Relaxed structures: P213 FeSi(110) on Pnma Bi2S3(100)

3 cells of FeSi(110) on 2 of Bi2S3(100), with [1-11] along [010]; the film is strained by +4.6% and +3.0% in the plane and −2.1% along its normal. The learned potential PET-MAD placed the film on the substrate, for up to three pairs of terminations. DFT then relaxed up to 6 Å on each side of the interface, with the rest of the substrate held and the rest of the film rigid, and the same atoms of each slab alone.

The interface (32 Bi, 96 Fe, 48 S and 96 Si atoms), relaxed in r2SCAN+rVV10:
272
Lattice="7.9724 0 0 0 11.1017 0 0 0 60.48" pbc="T T F"
S 0.989 2.112 6.678
S 4.975 2.112 6.678
Bi 2.981 0.486 7.436
Bi 6.967 0.486 7.436
S 2.98 5.05 7.636
S 6.966 5.05 7.636
S 0.99 9.658 8.656
S 4.976 9.658 8.656
Bi 0.987 3.841 8.85
Bi 4.973 3.841 8.85
Bi 2.984 7.551 9.424
Bi 6.97 7.551 9.424
S 2.982 1.465 9.78
S 6.968 1.465 9.78
S 0.989 6.193 10.605
S 4.975 6.193 10.605
Bi 0.99 10.809 11.011
Bi 4.976 10.809 11.011
S 2.984 9.006 11.655
S 6.97 9.006 11.655
S 0.997 3.408 12.469
S 4.983 3.408 12.469
Bi 2.99 5.189 13.083
Bi 6.976 5.189 13.083
S 2.99 0.631 13.519
S 6.976 0.631 13.519
S 0.997 6.979 14.351
S 4.983 6.979 14.351
Bi 0.997 1.936 14.742
Bi 4.983 1.936 14.742
Bi 2.99 9.166 15.074
Bi 6.976 9.166 15.074
S 2.99 4.123 15.465
S 6.976 4.123 15.465
S 0.997 10.471 16.296
S 4.983 10.471 16.296
Bi 0.997 5.913 16.733
Bi 4.983 5.913 16.733
S 2.99 7.694 17.346
S 6.976 7.694 17.346
S 0.997 2.143 18.159
S 4.983 2.143 18.159
Bi 2.99 0.362 18.772
Bi 6.976 0.362 18.772
S 2.99 4.92 19.209
S 6.976 4.92 19.209
S 0.997 9.674 20.041
S 4.983 9.674 20.041
Bi 0.997 3.615 20.432
Bi 4.983 3.615 20.432
Bi 2.99 7.487 20.763
Bi 6.976 7.487 20.763
S 2.99 1.428 21.154
S 6.976 1.428 21.154
S 0.997 6.182 21.986
S 4.983 6.182 21.986
Bi 0.997 10.739 22.423
Bi 4.983 10.739 22.423
S 2.99 8.958 23.036
S 6.976 8.958 23.036
S 4.724 3.62 23.721
S 0.688 3.483 23.847
Bi 6.675 5.489 24.56
S 6.672 0.71 24.713
Bi 2.523 5.44 24.721
S 2.76 0.582 24.816
Bi 3.369 9.136 25.833
Bi 4.696 2.229 25.868
S 0.729 6.976 25.929
Bi 0.813 2.077 25.995
S 4.654 6.762 25.95
Bi 6.399 9.697 26.195
S 6.786 3.903 26.739
S 2.595 3.93 26.936
S 5.013 0.085 27.973
Bi 5.254 5.077 28.682
Bi 0.719 5.489 28.8
S 0.817 0.734 29.15
S 2.928 8.546 29.06
S 6.982 8.771 29.206
Si 5.438 0.939 29.922
Si 0.927 8.392 29.931
Si 3.047 4.434 30.111
Fe 2.492 6.774 30.471
Fe 4.986 3.12 30.574
Fe 7.649 10.506 30.553
Si 2.081 10.687 30.612
Si 7.288 3.145 30.652
Si 4.761 6.916 30.803
Fe 1.04 1.605 31.235
Fe 6.424 5.353 31.21
Fe 3.684 9.028 31.18
Fe 1.136 4.463 31.291
Fe 6.505 8.239 31.336
Fe 3.792 0.772 31.442
Si 0.305 6.558 31.944
Si 5.559 10.262 31.929
Fe 6.44 1.32 31.992
Si 2.953 2.814 31.978
Fe 3.803 5.06 32.111
Fe 1.173 8.711 32.057
Si 5.645 3.71 32.621
Si 2.976 7.403 32.646
Si 0.311 11.094 32.643
Si 0.335 2.777 33.016
Si 5.708 6.469 33.046
Si 3.022 10.188 33.014
Si 4.674 1.231 33.548
Si 7.34 8.648 33.537
Fe 2.305 1.249 33.605
Si 2.022 4.946 33.573
Fe 7.676 4.956 33.556
Fe 5.004 8.647 33.553
Fe 3.777 3.53 34.265
Fe 1.126 7.226 34.258
Fe 6.438 10.93 34.252
Fe 6.431 2.592 34.396
Fe 3.79 6.3 34.423
Fe 1.123 9.98 34.405
Si 0.335 0.998 35.083
Fe 1.118 3.177 35.097
Si 5.652 4.695 35.086
Fe 6.455 6.869 35.102
Si 2.997 8.399 35.087
Fe 3.784 10.566 35.099
Si 2.991 1.865 35.646
Si 0.334 5.565 35.646
Si 5.649 9.266 35.646
Si 5.625 0.92 36.063
Si 2.968 4.62 36.063
Si 0.31 8.321 36.063
Fe 5.026 3.096 36.614
Si 7.346 3.088 36.618
Fe 2.368 6.797 36.614
Si 4.688 6.789 36.618
Si 2.031 10.49 36.618
Fe 7.683 10.498 36.614
Fe 1.133 1.687 37.315
Fe 6.448 5.388 37.315
Fe 3.791 9.089 37.315
Fe 3.765 0.743 37.438
Fe 1.108 4.444 37.438
Fe 6.422 8.145 37.438
Fe 6.431 1.306 38.14
Si 3.005 2.846 38.131
Fe 3.773 5.007 38.14
Si 0.347 6.546 38.131
Fe 1.116 8.708 38.14
Si 5.662 10.247 38.131
Si 0.334 0.015 38.692
Si 5.649 3.715 38.692
Si 2.991 7.416 38.692
Si 0.31 2.77 39.108
Si 5.625 6.47 39.108
Si 2.968 10.171 39.108
Fe 2.368 1.246 39.659
Si 4.688 1.238 39.664
Si 2.031 4.939 39.664
Fe 7.683 4.947 39.659
Fe 5.026 8.647 39.659
Si 7.346 8.639 39.664
Fe 3.791 3.538 40.36
Fe 1.133 7.238 40.36
Fe 6.448 10.939 40.36
Fe 6.422 2.594 40.484
Fe 3.765 6.294 40.484
Fe 1.108 9.995 40.484
Si 0.347 0.995 41.177
Fe 1.116 3.157 41.185
Si 5.662 4.696 41.177
Fe 6.431 6.857 41.185
Si 3.005 8.397 41.177
Fe 3.773 10.558 41.185
Si 2.991 1.865 41.737
Si 0.334 5.565 41.737
Si 5.649 9.266 41.737
Si 5.625 0.92 42.154
Si 2.968 4.62 42.154
Si 0.31 8.321 42.154
Fe 5.026 3.096 42.705
Si 7.346 3.088 42.709
Fe 2.368 6.797 42.705
Si 4.688 6.789 42.709
Si 2.031 10.49 42.709
Fe 7.683 10.498 42.705
Fe 1.133 1.687 43.406
Fe 6.448 5.388 43.406
Fe 3.791 9.089 43.406
Fe 3.765 0.743 43.529
Fe 1.108 4.444 43.529
Fe 6.422 8.145 43.529
Fe 6.431 1.306 44.231
Si 3.005 2.846 44.222
Fe 3.773 5.007 44.231
Si 0.347 6.546 44.222
Fe 1.116 8.708 44.231
Si 5.662 10.247 44.222
Si 0.334 0.015 44.782
Si 5.649 3.715 44.782
Si 2.991 7.416 44.782
Si 0.31 2.77 45.199
Si 5.625 6.47 45.199
Si 2.968 10.171 45.199
Fe 2.368 1.246 45.75
Si 4.688 1.238 45.755
Si 2.031 4.939 45.755
Fe 7.683 4.947 45.75
Fe 5.026 8.647 45.75
Si 7.346 8.639 45.755
Fe 3.791 3.538 46.451
Fe 1.133 7.238 46.451
Fe 6.448 10.939 46.451
Fe 6.422 2.594 46.575
Fe 3.765 6.294 46.575
Fe 1.108 9.995 46.575
Si 0.347 0.995 47.268
Fe 1.116 3.157 47.276
Si 5.662 4.696 47.268
Fe 6.431 6.857 47.276
Si 3.005 8.397 47.268
Fe 3.773 10.558 47.276
Si 2.991 1.865 47.828
Si 0.334 5.565 47.828
Si 5.649 9.266 47.828
Si 5.625 0.92 48.245
Si 2.968 4.62 48.245
Si 0.31 8.321 48.245
Fe 5.018 3.093 48.788
Si 7.338 3.095 48.789
Fe 2.361 6.794 48.788
Si 4.681 6.795 48.789
Si 2.023 10.496 48.789
Fe 7.676 10.494 48.788
Fe 1.122 1.675 49.457
Fe 6.437 5.376 49.457
Fe 3.779 9.076 49.457
Fe 3.772 0.745 49.606
Fe 1.114 4.445 49.606
Fe 6.429 8.146 49.606
Fe 6.417 1.315 50.325
Si 3.018 2.848 50.318
Fe 3.759 5.016 50.325
Si 0.361 6.549 50.318
Fe 1.102 8.716 50.325
Si 5.675 10.249 50.318
Si 5.628 3.675 50.871
Si 2.971 7.375 50.871
Si 0.313 11.076 50.871
Si 0.334 2.782 51.235
Si 5.649 6.483 51.235
Si 2.991 10.183 51.235
Fe 2.309 1.214 51.755
Fe 7.624 4.915 51.755
Fe 4.966 8.615 51.755
Si 4.721 1.282 52.007
Si 2.063 4.982 52.007
Si 7.378 8.683 52.007
Fe 3.784 3.481 52.501
Fe 1.127 7.181 52.501
Fe 6.442 10.882 52.501
Fe 6.518 2.629 52.639
Fe 3.86 6.33 52.639
Fe 1.203 10.03 52.639
Si 0.299 1.072 53.202
Si 5.614 4.773 53.202
Si 2.957 8.473 53.202
Fe 1.145 3.229 53.262
Fe 6.46 6.93 53.262
Fe 3.803 10.63 53.262
Si 2.921 1.724 53.824
Si 0.264 5.425 53.824
Si 5.579 9.126 53.824

The strained slab of P213 FeSi(110) alone (96 Fe and 96 Si atoms), relaxed in r2SCAN+rVV10:
192
Lattice="7.9724 0 0 0 11.1017 0 0 0 38.4" pbc="T T F"
Si 5.91 0.973 7.27
Si 3.252 4.673 7.27
Si 0.594 8.374 7.271
Fe 4.945 3.088 7.881
Si 7.273 3.208 7.902
Fe 2.287 6.788 7.881
Si 4.615 6.908 7.902
Fe 7.603 10.489 7.881
Si 1.958 10.609 7.902
Fe 1.036 1.658 8.488
Fe 6.351 5.359 8.488
Fe 3.694 9.059 8.488
Fe 3.83 0.779 8.604
Fe 1.172 4.48 8.604
Fe 6.487 8.18 8.604
Si 2.92 2.868 9.132
Si 0.262 6.568 9.133
Si 5.577 10.269 9.132
Fe 6.461 1.351 9.392
Fe 3.803 5.052 9.392
Fe 1.146 8.752 9.392
Si 0.307 0.01 9.907
Si 5.622 3.711 9.907
Si 2.965 7.411 9.907
Si 0.322 2.789 10.267
Si 5.637 6.49 10.267
Si 2.979 10.19 10.267
Si 4.659 1.247 10.814
Fe 2.342 1.271 10.802
Si 2.002 4.947 10.814
Fe 7.657 4.971 10.802
Si 7.317 8.648 10.814
Fe 4.999 8.672 10.802
Fe 3.763 3.536 11.53
Fe 1.105 7.236 11.53
Fe 6.42 10.937 11.53
Fe 6.427 2.609 11.688
Fe 3.769 6.31 11.688
Fe 1.112 10.01 11.688
Si 0.318 1.014 12.343
Si 5.633 4.715 12.343
Si 2.975 8.415 12.343
Fe 1.112 3.182 12.351
Fe 6.427 6.882 12.351
Fe 3.77 10.583 12.351
Si 2.974 1.877 12.905
Si 0.317 5.578 12.905
Si 5.632 9.278 12.905
Si 5.608 0.932 13.322
Si 2.951 4.632 13.322
Si 0.293 8.333 13.322
Fe 5.009 3.108 13.873
Si 7.329 3.101 13.877
Fe 2.351 6.809 13.873
Si 4.671 6.801 13.877
Si 2.014 10.502 13.877
Fe 7.666 10.51 13.873
Fe 1.116 1.699 14.574
Fe 6.431 5.4 14.574
Fe 3.774 9.101 14.574
Fe 3.748 0.756 14.697
Fe 1.091 4.456 14.697
Fe 6.405 8.157 14.697
Fe 6.414 1.319 15.399
Si 2.988 2.858 15.39
Fe 3.756 5.019 15.399
Si 0.33 6.558 15.39
Fe 1.099 8.72 15.399
Si 5.645 10.259 15.39
Si 0.317 0.027 15.951
Si 5.632 3.727 15.951
Si 2.974 7.428 15.951
Si 0.293 2.782 16.367
Si 5.608 6.482 16.367
Si 2.951 10.183 16.367
Fe 2.351 1.258 16.918
Si 4.671 1.25 16.923
Si 2.014 4.951 16.923
Fe 7.666 4.959 16.918
Fe 5.009 8.659 16.918
Si 7.329 8.651 16.923
Fe 3.774 3.55 17.619
Fe 1.116 7.25 17.619
Fe 6.431 10.951 17.619
Fe 6.405 2.606 17.743
Fe 3.748 6.306 17.743
Fe 1.091 10.007 17.743
Si 0.33 1.008 18.436
Fe 1.099 3.169 18.444
Si 5.645 4.708 18.436
Fe 6.414 6.869 18.444
Si 2.988 8.409 18.436
Fe 3.756 10.57 18.444
Si 2.974 1.877 18.996
Si 0.317 5.578 18.996
Si 5.632 9.278 18.996
Si 5.608 0.932 19.413
Si 2.951 4.632 19.413
Si 0.293 8.333 19.413
Fe 5.009 3.108 19.964
Si 7.329 3.101 19.968
Fe 2.351 6.809 19.964
Si 4.671 6.801 19.968
Si 2.014 10.502 19.968
Fe 7.666 10.51 19.964
Fe 1.116 1.699 20.665
Fe 6.431 5.4 20.665
Fe 3.774 9.101 20.665
Fe 3.748 0.756 20.788
Fe 1.091 4.456 20.788
Fe 6.405 8.157 20.788
Fe 6.414 1.319 21.49
Si 2.988 2.858 21.481
Fe 3.756 5.019 21.49
Si 0.33 6.558 21.481
Fe 1.099 8.72 21.49
Si 5.645 10.259 21.481
Si 0.317 0.027 22.041
Si 5.632 3.727 22.041
Si 2.974 7.428 22.041
Si 0.293 2.782 22.458
Si 5.608 6.482 22.458
Si 2.951 10.183 22.458
Fe 2.351 1.258 23.009
Si 4.671 1.25 23.014
Si 2.014 4.951 23.014
Fe 7.666 4.959 23.009
Fe 5.009 8.659 23.009
Si 7.329 8.651 23.014
Fe 3.774 3.55 23.71
Fe 1.116 7.25 23.71
Fe 6.431 10.951 23.71
Fe 6.405 2.606 23.834
Fe 3.748 6.306 23.834
Fe 1.091 10.007 23.834
Si 0.33 1.008 24.527
Fe 1.099 3.169 24.535
Si 5.645 4.708 24.527
Fe 6.414 6.869 24.535
Si 2.988 8.409 24.527
Fe 3.756 10.57 24.535
Si 2.974 1.877 25.087
Si 0.317 5.578 25.087
Si 5.632 9.278 25.087
Si 5.608 0.932 25.503
Si 2.951 4.632 25.503
Si 0.293 8.333 25.503
Fe 5.001 3.105 26.047
Si 7.321 3.107 26.048
Fe 2.344 6.806 26.047
Si 4.664 6.807 26.048
Si 2.006 10.508 26.048
Fe 7.659 10.506 26.047
Fe 1.105 1.688 26.716
Fe 6.42 5.388 26.716
Fe 3.762 9.089 26.716
Fe 3.755 0.757 26.865
Fe 1.097 4.457 26.865
Fe 6.412 8.158 26.865
Fe 6.4 1.328 27.584
Si 3.001 2.86 27.577
Fe 3.742 5.028 27.584
Si 0.344 6.561 27.577
Fe 1.085 8.729 27.584
Si 5.658 10.261 27.577
Si 5.611 3.687 28.13
Si 2.954 7.388 28.13
Si 0.296 11.088 28.13
Si 0.317 2.794 28.494
Si 5.632 6.495 28.494
Si 2.974 10.195 28.494
Fe 2.292 1.226 29.014
Fe 7.607 4.927 29.014
Fe 4.949 8.627 29.014
Si 4.704 1.294 29.266
Si 2.046 4.995 29.266
Si 7.361 8.695 29.266
Fe 3.767 3.493 29.76
Fe 1.11 7.194 29.76
Fe 6.425 10.894 29.76
Fe 6.501 2.641 29.898
Fe 3.843 6.342 29.898
Fe 1.186 10.042 29.898
Si 0.282 1.084 30.461
Fe 1.128 3.241 30.521
Si 5.597 4.785 30.461
Fe 6.443 6.942 30.521
Si 2.94 8.485 30.461
Fe 3.785 10.642 30.521
Si 2.904 1.736 31.083
Si 0.247 5.437 31.083
Si 5.562 9.138 31.083
